Relaxed structures: Fm-3m MgO(100) on Pm-3m Ca3PN(100)

10 cells of MgO(100) on 4 of Ca3PN(100), with [021] along [001]; the film is strained by +0.4% and +0.4% in the plane and +0.0% along its normal. The learned potential PET-MAD placed the film on the substrate, for up to three pairs of terminations. DFT then relaxed up to 6 Å on each side of the interface, with the rest of the substrate held and the rest of the film rigid, and the same atoms of each slab alone.

The interface (60 Ca, 90 Mg, 20 N, 90 O and 20 P atoms), relaxed in r2SCAN+rVV10:
280
Lattice="0 9.3948 0 -9.3948 0 0 0 0 56" pbc="T T F"
Ca -3.041 -0.001 6.769
Ca -3.041 4.697 6.769
N -2.438 2.343 6.863
N -2.438 7.041 6.863
Ca -0.342 2.348 7.232
Ca -0.342 7.045 7.232
P -9.216 0.001 9.039
P -9.216 4.698 9.039
Ca -6.713 2.347 9.054
Ca -3.012 2.346 9.059
Ca -6.713 7.044 9.054
Ca -3.012 7.044 9.059
P -4.734 4.694 9.342
P -4.734 9.392 9.342
Ca -0.01 2.345 11.147
Ca -0.01 7.043 11.147
N -7.024 2.346 11.317
Ca -7.08 4.695 11.344
Ca -2.278 4.695 11.324
N -7.024 7.044 11.317
Ca -7.08 9.393 11.344
Ca -2.278 9.392 11.324
N -2.355 2.347 11.363
N -2.355 7.044 11.363
Ca -4.696 2.343 11.628
Ca -4.696 7.04 11.628
P -4.697 0 13.699
P 0 0 13.699
Ca -7.046 2.349 13.699
Ca -2.349 2.349 13.699
P -4.697 4.697 13.699
P 0 4.697 13.699
Ca -7.046 7.046 13.699
Ca -2.349 7.046 13.699
Ca -7.046 0 16.047
Ca -2.349 0 16.047
N -7.046 2.349 16.047
Ca -4.697 2.349 16.047
N -2.349 2.349 16.047
Ca 0 2.349 16.047
Ca -7.046 4.697 16.047
Ca -2.349 4.697 16.047
N -7.046 7.046 16.047
Ca -4.697 7.046 16.047
N -2.349 7.046 16.047
Ca 0 7.046 16.047
P -4.697 0 18.396
P 0 0 18.396
Ca -7.046 2.349 18.396
Ca -2.349 2.349 18.396
P -4.697 4.697 18.396
P 0 4.697 18.396
Ca -7.046 7.046 18.396
Ca -2.349 7.046 18.396
Ca -7.046 0 20.745
Ca -2.349 0 20.745
N -7.046 2.349 20.745
Ca -4.697 2.349 20.745
N -2.349 2.349 20.745
Ca 0 2.349 20.745
Ca -7.046 4.697 20.745
Ca -2.349 4.697 20.745
N -7.046 7.046 20.745
Ca -4.697 7.046 20.745
N -2.349 7.046 20.745
Ca 0 7.046 20.745
P -4.697 0 23.093
P 0 0 23.093
Ca -7.046 2.349 23.093
Ca -2.349 2.349 23.093
P -4.697 4.697 23.093
P 0 4.697 23.093
Ca -7.046 7.046 23.093
Ca -2.349 7.046 23.093
Ca -0.044 2.76 25.269
Ca -9.373 6.662 25.32
Ca -7.451 9.381 25.269
Ca -2.068 9.38 25.374
N -7.063 2.319 25.46
N -2.368 2.384 25.512
Ca -2.799 4.695 25.519
N -2.316 6.99 25.455
N -7.032 7.081 25.477
Ca -4.735 1.931 25.613
Ca -6.702 4.705 25.624
Ca -4.695 7.381 25.597
P -0.047 9.33 27.371
P -9.283 4.727 27.613
Ca -7.696 2.221 27.716
Ca -1.996 7.074 27.706
P -4.044 9.301 27.738
Ca -2.156 2.243 27.798
Ca -7.349 7.206 27.869
P -4.771 4.9 27.953
Ca -4.724 7.197 29.769
Ca -5.554 0.842 29.923
Ca -7.071 4.238 29.876
Ca -8.588 0.052 30.017
N -7.41 2.051 30.004
N -6.695 8.136 30.015
Mg -7.547 1.972 32.126
Mg -6.641 8.309 32.124
O -5.539 0.945 32.341
O -4.634 7.449 32.327
O -6.59 3.849 32.384
O -8.563 9.374 32.378
O -2.818 1.883 32.479
Mg -4.676 2.847 32.515
O -0.048 2.849 32.526
Mg -1.891 3.761 32.516
O -3.765 4.696 32.512
O -0.971 5.633 32.537
O -1.888 8.441 32.48
Mg -3.718 9.383 32.543
Mg -0.979 0.975 32.576
Mg -8.537 4.707 32.63
Mg -5.65 5.636 32.596
O -7.569 6.502 32.563
Mg -2.795 6.541 32.57
Mg -0.029 7.466 32.561
Mg -8.429 0.009 34.52
Mg -5.686 0.919 34.496
O -7.517 1.873 34.549
O -6.579 8.449 34.545
O -0.957 0.93 34.607
Mg -2.841 1.883 34.606
Mg -9.392 2.795 34.594
O -4.727 2.811 34.574
Mg -6.605 3.729 34.583
O -1.903 3.752 34.62
O -8.471 4.682 34.642
Mg -3.769 4.689 34.616
O -5.641 5.636 34.612
Mg -0.963 5.624 34.639
Mg -7.525 6.594 34.605
O -2.843 6.581 34.616
Mg -4.729 7.527 34.589
O -0.019 7.518 34.612
Mg -1.883 8.45 34.614
O -3.775 9.382 34.579
O -5.652 0.932 36.675
Mg -0.946 0.931 36.69
Mg -7.524 1.864 36.675
O -2.84 1.87 36.687
Mg -4.724 2.803 36.685
O -0.013 2.806 36.693
O -6.59 3.749 36.687
Mg -1.894 3.746 36.699
Mg -8.467 4.688 36.701
O -3.777 4.689 36.696
Mg -5.654 5.631 36.695
O -0.958 5.634 36.702
O -7.528 6.576 36.693
Mg -2.84 6.576 36.701
O -4.716 7.515 36.688
Mg -0.008 7.522 36.693
Mg -6.591 8.461 36.678
O -1.898 8.453 36.695
O -8.463 9.391 36.678
Mg -3.784 9.394 36.687
Mg -5.653 0.934 38.786
O -0.955 0.934 38.786
O -7.532 1.873 38.786
Mg -2.834 1.873 38.786
O -4.713 2.813 38.786
Mg -0.016 2.813 38.786
Mg -6.592 3.752 38.786
O -1.895 3.752 38.786
O -8.471 4.692 38.786
Mg -3.774 4.692 38.786
O -5.653 5.631 38.786
Mg -0.955 5.631 38.786
Mg -7.532 6.571 38.786
O -2.834 6.571 38.786
Mg -4.713 7.51 38.786
O -0.016 7.51 38.786
O -6.592 8.45 38.786
Mg -1.895 8.45 38.786
Mg -8.471 9.389 38.786
O -3.774 9.389 38.786
O -5.653 0.934 40.879
Mg -0.955 0.934 40.879
Mg -7.532 1.873 40.879
O -2.834 1.873 40.879
Mg -4.713 2.813 40.879
O -0.016 2.813 40.879
O -6.592 3.752 40.879
Mg -1.895 3.752 40.879
Mg -8.471 4.692 40.879
O -3.774 4.692 40.879
Mg -5.653 5.631 40.879
O -0.955 5.631 40.879
O -7.532 6.571 40.879
Mg -2.834 6.571 40.879
O -4.713 7.51 40.879
Mg -0.016 7.51 40.879
Mg -6.592 8.45 40.879
O -1.895 8.45 40.879
O -8.471 9.389 40.879
Mg -3.774 9.389 40.879
Mg -5.653 0.934 42.971
O -0.955 0.934 42.971
O -7.532 1.873 42.971
Mg -2.834 1.873 42.971
O -4.713 2.813 42.971
Mg -0.016 2.813 42.971
Mg -6.592 3.752 42.971
O -1.895 3.752 42.971
O -8.471 4.692 42.971
Mg -3.774 4.692 42.971
O -5.653 5.631 42.971
Mg -0.955 5.631 42.971
Mg -7.532 6.571 42.971
O -2.834 6.571 42.971
Mg -4.713 7.51 42.971
O -0.016 7.51 42.971
O -6.592 8.45 42.971
Mg -1.895 8.45 42.971
Mg -8.471 9.389 42.971
O -3.774 9.389 42.971
O -5.655 0.933 45.05
O -2.836 1.873 45.05
O -0.018 2.812 45.05
O -6.594 3.752 45.05
O -3.776 4.691 45.05
O -0.957 5.631 45.05
O -7.534 6.57 45.05
O -4.715 7.51 45.05
O -1.897 8.449 45.05
O -8.473 9.389 45.05
Mg -0.958 0.933 45.066
Mg -7.534 1.873 45.066
Mg -4.716 2.812 45.066
Mg -1.897 3.752 45.066
Mg -8.474 4.691 45.066
Mg -5.655 5.631 45.066
Mg -2.837 6.57 45.066
Mg -0.018 7.51 45.066
Mg -6.595 8.449 45.066
Mg -3.776 9.389 45.066
O -0.958 0.933 47.139
O -7.535 1.873 47.139
O -4.716 2.812 47.139
O -1.898 3.752 47.139
O -8.474 4.691 47.139
O -5.656 5.631 47.139
O -2.837 6.57 47.139
O -0.019 7.51 47.139
O -6.595 8.449 47.139
O -3.777 9.389 47.139
Mg -5.656 0.933 47.157
Mg -2.837 1.873 47.157
Mg -0.019 2.812 47.157
Mg -6.595 3.752 47.157
Mg -3.777 4.691 47.157
Mg -0.958 5.631 47.157
Mg -7.535 6.57 47.157
Mg -4.716 7.51 47.157
Mg -1.898 8.449 47.157
Mg -8.474 9.389 47.157
Mg -0.958 0.933 49.24
Mg -7.535 1.873 49.24
Mg -4.716 2.812 49.24
Mg -1.898 3.752 49.24
Mg -8.474 4.691 49.24
Mg -5.656 5.631 49.24
Mg -2.837 6.57 49.24
Mg -0.019 7.51 49.24
Mg -6.595 8.449 49.24
Mg -3.777 9.389 49.24
O -5.655 0.934 49.258
O -2.837 1.873 49.258
O -0.018 2.813 49.258
O -6.595 3.752 49.258
O -3.776 4.691 49.258
O -0.958 5.631 49.258
O -7.534 6.571 49.258
O -4.716 7.51 49.258
O -1.897 8.45 49.258
O -8.474 9.389 49.258

The strained slab of Fm-3m MgO(100) alone (90 Mg and 90 O atoms), relaxed in r2SCAN+rVV10:
180
Lattice="0 9.3948 0 -9.3948 0 0 0 0 30.24" pbc="T T F"
O -5.654 0.934 6.716
O -2.836 1.873 6.716
O -0.017 2.813 6.716
O -6.593 3.752 6.716
O -3.775 4.692 6.716
O -0.957 5.631 6.716
O -7.533 6.571 6.716
O -4.714 7.51 6.716
O -1.896 8.45 6.716
O -8.472 9.389 6.716
Mg -0.957 0.934 6.757
Mg -7.533 1.873 6.757
Mg -4.714 2.813 6.757
Mg -1.896 3.752 6.757
Mg -8.472 4.692 6.757
Mg -5.654 5.631 6.757
Mg -2.836 6.571 6.757
Mg -0.017 7.51 6.757
Mg -6.593 8.45 6.757
Mg -3.775 9.389 6.757
Mg -5.654 0.934 8.832
O -0.956 0.934 8.839
O -7.533 1.873 8.839
Mg -2.835 1.873 8.832
O -4.714 2.813 8.839
Mg -0.017 2.813 8.832
Mg -6.593 3.752 8.832
O -1.896 3.752 8.839
O -8.472 4.692 8.839
Mg -3.775 4.692 8.832
O -5.654 5.631 8.839
Mg -0.956 5.631 8.832
Mg -7.533 6.571 8.832
O -2.835 6.571 8.839
Mg -4.714 7.51 8.832
O -0.017 7.51 8.839
O -6.593 8.45 8.839
Mg -1.896 8.45 8.832
Mg -8.472 9.389 8.832
O -3.775 9.389 8.839
O -5.654 0.934 10.931
Mg -0.956 0.934 10.932
Mg -7.533 1.873 10.932
O -2.835 1.873 10.931
Mg -4.714 2.813 10.932
O -0.017 2.813 10.931
O -6.593 3.752 10.931
Mg -1.896 3.752 10.932
Mg -8.472 4.692 10.932
O -3.775 4.692 10.931
Mg -5.654 5.631 10.932
O -0.956 5.631 10.931
O -7.533 6.571 10.931
Mg -2.835 6.571 10.932
O -4.714 7.51 10.931
Mg -0.017 7.51 10.932
Mg -6.593 8.45 10.932
O -1.896 8.45 10.931
O -8.472 9.389 10.931
Mg -3.775 9.389 10.932
Mg -5.654 0.934 13.028
O -0.956 0.934 13.028
O -7.532 1.873 13.028
Mg -2.835 1.873 13.028
O -4.714 2.813 13.028
Mg -0.017 2.813 13.028
Mg -6.593 3.752 13.028
O -1.896 3.752 13.028
O -8.472 4.692 13.028
Mg -3.775 4.692 13.028
O -5.654 5.631 13.028
Mg -0.956 5.631 13.028
Mg -7.532 6.571 13.028
O -2.835 6.571 13.028
Mg -4.714 7.51 13.028
O -0.017 7.51 13.028
O -6.593 8.45 13.028
Mg -1.896 8.45 13.028
Mg -8.472 9.389 13.028
O -3.775 9.389 13.028
O -5.654 0.934 15.12
Mg -0.956 0.934 15.12
Mg -7.532 1.873 15.12
O -2.835 1.873 15.12
Mg -4.714 2.813 15.12
O -0.017 2.813 15.12
O -6.593 3.752 15.12
Mg -1.896 3.752 15.12
Mg -8.472 4.692 15.12
O -3.775 4.692 15.12
Mg -5.654 5.631 15.12
O -0.956 5.631 15.12
O -7.532 6.571 15.12
Mg -2.835 6.571 15.12
O -4.714 7.51 15.12
Mg -0.017 7.51 15.12
Mg -6.593 8.45 15.12
O -1.896 8.45 15.12
O -8.472 9.389 15.12
Mg -3.775 9.389 15.12
Mg -5.654 0.934 17.213
O -0.956 0.934 17.213
O -7.532 1.873 17.213
Mg -2.835 1.873 17.213
O -4.714 2.813 17.213
Mg -0.017 2.813 17.213
Mg -6.593 3.752 17.213
O -1.896 3.752 17.213
O -8.472 4.692 17.213
Mg -3.775 4.692 17.213
O -5.654 5.631 17.213
Mg -0.956 5.631 17.213
Mg -7.532 6.571 17.213
O -2.835 6.571 17.213
Mg -4.714 7.51 17.213
O -0.017 7.51 17.213
O -6.593 8.45 17.213
Mg -1.896 8.45 17.213
Mg -8.472 9.389 17.213
O -3.775 9.389 17.213
O -5.656 0.933 19.291
Mg -0.959 0.933 19.308
Mg -7.535 1.873 19.308
O -2.837 1.873 19.291
Mg -4.717 2.812 19.308
O -0.019 2.812 19.291
O -6.595 3.752 19.291
Mg -1.898 3.752 19.308
Mg -8.475 4.691 19.308
O -3.776 4.691 19.291
Mg -5.656 5.631 19.308
O -0.958 5.631 19.291
O -7.535 6.57 19.291
Mg -2.838 6.57 19.308
O -4.716 7.51 19.291
Mg -0.019 7.51 19.308
Mg -6.596 8.449 19.308
O -1.898 8.449 19.291
O -8.474 9.389 19.291
Mg -3.777 9.389 19.308
Mg -5.657 0.933 21.398
O -0.959 0.933 21.38
O -7.536 1.873 21.38
Mg -2.838 1.873 21.398
O -4.717 2.812 21.38
Mg -0.019 2.812 21.398
Mg -6.596 3.752 21.398
O -1.899 3.752 21.38
O -8.475 4.691 21.38
Mg -3.778 4.691 21.398
O -5.657 5.631 21.38
Mg -0.959 5.631 21.398
Mg -7.535 6.57 21.398
O -2.838 6.57 21.38
Mg -4.717 7.51 21.398
O -0.02 7.51 21.38
O -6.596 8.449 21.38
Mg -1.899 8.449 21.398
Mg -8.475 9.389 21.398
O -3.778 9.389 21.38
O -5.656 0.934 23.499
Mg -0.959 0.933 23.482
Mg -7.536 1.873 23.482
O -2.838 1.873 23.499
Mg -4.717 2.812 23.482
O -0.019 2.813 23.499
O -6.596 3.752 23.499
Mg -1.899 3.752 23.482
Mg -8.475 4.691 23.482
O -3.777 4.691 23.499
Mg -5.657 5.631 23.482
O -0.959 5.631 23.499
O -7.535 6.571 23.499
Mg -2.838 6.57 23.482
O -4.717 7.51 23.499
Mg -0.02 7.51 23.482
Mg -6.596 8.449 23.482
O -1.898 8.45 23.499
O -8.475 9.389 23.499
Mg -3.778 9.389 23.482

The interface (60 Ca, 90 Mg, 20 N, 90 O and 20 P atoms), relaxed in r2SCAN+rVV10:
280
Lattice="0 9.3948 0 -9.3948 0 0 0 0 56" pbc="T T F"
Ca -1.992 2.349 6.665
Ca -1.992 7.046 6.665
P -0.387 4.691 7.029
P -0.387 9.389 7.029
Ca -7.16 4.694 8.308
Ca -7.16 9.392 8.308
Ca -9.29 2.343 8.786
Ca -9.29 7.04 8.786
N -2.506 2.345 8.92
N -2.506 7.042 8.92
N -6.971 2.348 8.955
N -6.971 7.045 8.955
Ca -2.227 4.695 9.187
Ca -2.227 9.392 9.187
Ca -4.748 2.348 9.518
Ca -4.748 7.046 9.518
Ca -7.264 2.348 11.263
Ca -7.264 7.045 11.263
P -4.595 0.002 11.44
Ca -2.212 2.346 11.361
P -4.595 4.7 11.44
Ca -2.212 7.043 11.361
P -0.056 0.003 11.467
P -0.056 4.7 11.467
Ca -7.046 0 13.665
Ca -2.349 0 13.665
N -7.046 2.349 13.665
Ca -4.697 2.349 13.665
N -2.349 2.349 13.665
Ca 0 2.349 13.665
Ca -7.046 4.697 13.665
Ca -2.349 4.697 13.665
N -7.046 7.046 13.665
Ca -4.697 7.046 13.665
N -2.349 7.046 13.665
Ca 0 7.046 13.665
P -4.697 0 16.014
P 0 0 16.014
Ca -7.046 2.349 16.014
Ca -2.349 2.349 16.014
P -4.697 4.697 16.014
P 0 4.697 16.014
Ca -7.046 7.046 16.014
Ca -2.349 7.046 16.014
Ca -7.046 0 18.363
Ca -2.349 0 18.363
N -7.046 2.349 18.363
Ca -4.697 2.349 18.363
N -2.349 2.349 18.363
Ca 0 2.349 18.363
Ca -7.046 4.697 18.363
Ca -2.349 4.697 18.363
N -7.046 7.046 18.363
Ca -4.697 7.046 18.363
N -2.349 7.046 18.363
Ca 0 7.046 18.363
P -4.697 0 20.712
P 0 0 20.712
Ca -7.046 2.349 20.712
Ca -2.349 2.349 20.712
P -4.697 4.697 20.712
P 0 4.697 20.712
Ca -7.046 7.046 20.712
Ca -2.349 7.046 20.712
Ca -7.046 0 23.06
Ca -2.349 0 23.06
N -7.046 2.349 23.06
Ca -4.697 2.349 23.06
N -2.349 2.349 23.06
Ca 0 2.349 23.06
Ca -7.046 4.697 23.06
Ca -2.349 4.697 23.06
N -7.046 7.046 23.06
Ca -4.697 7.046 23.06
N -2.349 7.046 23.06
Ca 0 7.046 23.06
P -9.282 4.722 25.324
P -4.736 4.706 25.288
P -9.28 9.384 25.349
P -4.747 9.391 25.322
Ca -6.88 2.335 25.366
Ca -2.519 7.038 25.44
Ca -6.922 7.068 25.356
Ca -2.621 2.353 25.461
Ca -0.054 2.382 27.199
Ca -0.022 7.027 27.277
Ca -6.851 4.711 27.503
Ca -6.922 0.003 27.575
N -7.213 2.375 27.822
N -2.283 2.356 27.755
N -7.161 7.041 27.809
N -2.268 7.05 27.75
Ca -4.599 7.091 27.913
Ca -4.594 2.324 28.092
Ca -2.481 4.714 28.297
Ca -2.439 9.39 28.285
P -5.019 4.722 29.697
P -5.057 9.39 29.725
Ca -6.91 2.439 30.087
Ca -6.643 6.985 30.114
O -7.8 2.883 32.352
Mg -4.078 5.687 32.397
Mg -4.966 8.625 32.43
O -8.757 5.746 32.547
O -6.039 6.721 32.479
O -1.237 1.973 32.609
Mg -3.147 2.911 32.629
Mg -0.335 3.858 32.615
Mg -6.851 4.775 32.617
O -2.179 4.781 32.579
Mg -1.283 6.677 32.627
O -3.127 7.603 32.602
O -0.324 8.555 32.619
O -6.937 0.124 32.669
Mg -2.216 0.1 32.658
Mg -8.797 1.021 32.688
O -4.035 1.06 32.743
O -5.031 3.805 32.734
Mg -5.862 1.927 32.791
Mg -7.884 7.661 32.783
O -8.772 1.056 34.74
Mg -1.265 1.984 34.73
Mg -4.994 3.875 34.746
O -0.289 3.851 34.697
O -6.912 4.795 34.702
Mg -2.218 4.804 34.697
Mg -8.777 5.724 34.725
O -4.088 5.741 34.711
Mg -5.926 6.685 34.69
O -1.25 6.664 34.718
Mg -3.167 7.599 34.683
O -5.025 8.547 34.73
Mg -6.877 0.09 34.755
O -2.182 0.089 34.751
Mg -4.053 1.019 34.764
O -5.978 1.979 34.785
Mg -7.83 2.919 34.773
O -3.113 2.925 34.758
O -7.843 7.607 34.762
Mg -0.346 8.553 34.757
O -6.898 0.096 36.839
Mg -2.198 0.091 36.835
Mg -8.775 1.038 36.839
O -4.074 1.036 36.839
Mg -5.952 1.978 36.846
O -1.251 1.98 36.833
O -7.837 2.924 36.837
Mg -3.13 2.922 36.832
O -5.017 3.862 36.833
Mg -0.323 3.86 36.832
Mg -6.892 4.805 36.83
O -2.193 4.798 36.822
O -8.775 5.73 36.826
Mg -4.075 5.741 36.822
O -5.958 6.67 36.824
Mg -1.265 6.671 36.824
Mg -7.832 7.608 36.838
O -3.136 7.611 36.826
Mg -5.014 8.544 36.826
O -0.317 8.551 36.834
Mg -6.895 0.099 38.928
O -2.197 0.099 38.928
O -8.774 1.038 38.928
Mg -4.076 1.038 38.928
O -5.955 1.978 38.928
Mg -1.258 1.978 38.928
Mg -7.834 2.917 38.928
O -3.137 2.917 38.928
Mg -5.016 3.857 38.928
O -0.318 3.857 38.928
O -6.895 4.796 38.928
Mg -2.197 4.796 38.928
Mg -8.774 5.735 38.928
O -4.076 5.735 38.928
Mg -5.955 6.675 38.928
O -1.258 6.675 38.928
O -7.834 7.614 38.928
Mg -3.137 7.614 38.928
O -5.016 8.554 38.928
Mg -0.318 8.554 38.928
O -6.895 0.099 41.02
Mg -2.197 0.099 41.02
Mg -8.774 1.038 41.02
O -4.076 1.038 41.02
Mg -5.955 1.978 41.02
O -1.258 1.978 41.02
O -7.834 2.917 41.02
Mg -3.137 2.917 41.02
O -5.016 3.857 41.02
Mg -0.318 3.857 41.02
Mg -6.895 4.796 41.02
O -2.197 4.796 41.02
O -8.774 5.735 41.02
Mg -4.076 5.735 41.02
O -5.955 6.675 41.02
Mg -1.258 6.675 41.02
Mg -7.834 7.614 41.02
O -3.137 7.614 41.02
Mg -5.016 8.554 41.02
O -0.318 8.554 41.02
Mg -6.895 0.099 43.113
O -2.197 0.099 43.113
O -8.774 1.038 43.113
Mg -4.076 1.038 43.113
O -5.955 1.978 43.113
Mg -1.258 1.978 43.113
Mg -7.834 2.917 43.113
O -3.137 2.917 43.113
Mg -5.016 3.857 43.113
O -0.318 3.857 43.113
O -6.895 4.796 43.113
Mg -2.197 4.796 43.113
Mg -8.774 5.735 43.113
O -4.076 5.735 43.113
Mg -5.955 6.675 43.113
O -1.258 6.675 43.113
O -7.834 7.614 43.113
Mg -3.137 7.614 43.113
O -5.016 8.554 43.113
Mg -0.318 8.554 43.113
O -6.897 0.098 45.191
Mg -2.2 0.098 45.208
Mg -8.776 1.037 45.208
O -4.078 1.038 45.191
Mg -5.958 1.977 45.208
O -1.26 1.977 45.191
O -7.836 2.917 45.191
Mg -3.139 2.916 45.208
O -5.018 3.856 45.191
Mg -0.321 3.856 45.208
Mg -6.897 4.795 45.208
O -2.199 4.796 45.191
O -8.775 5.735 45.191
Mg -4.079 5.735 45.208
O -5.957 6.675 45.191
Mg -1.26 6.674 45.208
Mg -7.837 7.614 45.208
O -3.139 7.614 45.191
Mg -5.018 8.553 45.208
O -0.32 8.554 45.191
Mg -6.897 0.098 47.298
O -2.2 0.098 47.28
O -8.777 1.038 47.28
Mg -4.079 1.038 47.298
O -5.958 1.977 47.28
Mg -1.261 1.977 47.298
Mg -7.837 2.917 47.298
O -3.14 2.917 47.28
Mg -5.019 3.856 47.298
O -0.321 3.856 47.28
O -6.898 4.796 47.28
Mg -2.2 4.796 47.298
Mg -8.777 5.735 47.298
O -4.079 5.735 47.28
Mg -5.958 6.675 47.298
O -1.261 6.675 47.28
O -7.837 7.614 47.28
Mg -3.14 7.614 47.298
O -5.019 8.554 47.28
Mg -0.321 8.553 47.298
O -6.897 0.098 49.4
Mg -2.2 0.098 49.382
Mg -8.777 1.038 49.382
O -4.079 1.038 49.4
Mg -5.958 1.977 49.382
O -1.26 1.977 49.4
O -7.837 2.917 49.4
Mg -3.14 2.916 49.382
O -5.018 3.856 49.4
Mg -0.321 3.856 49.382
Mg -6.898 4.795 49.382
O -2.2 4.796 49.4
O -8.776 5.735 49.4
Mg -4.079 5.735 49.382
O -5.958 6.675 49.4
Mg -1.261 6.674 49.382
Mg -7.837 7.614 49.382
O -3.139 7.614 49.4
Mg -5.019 8.553 49.382
O -0.321 8.554 49.4
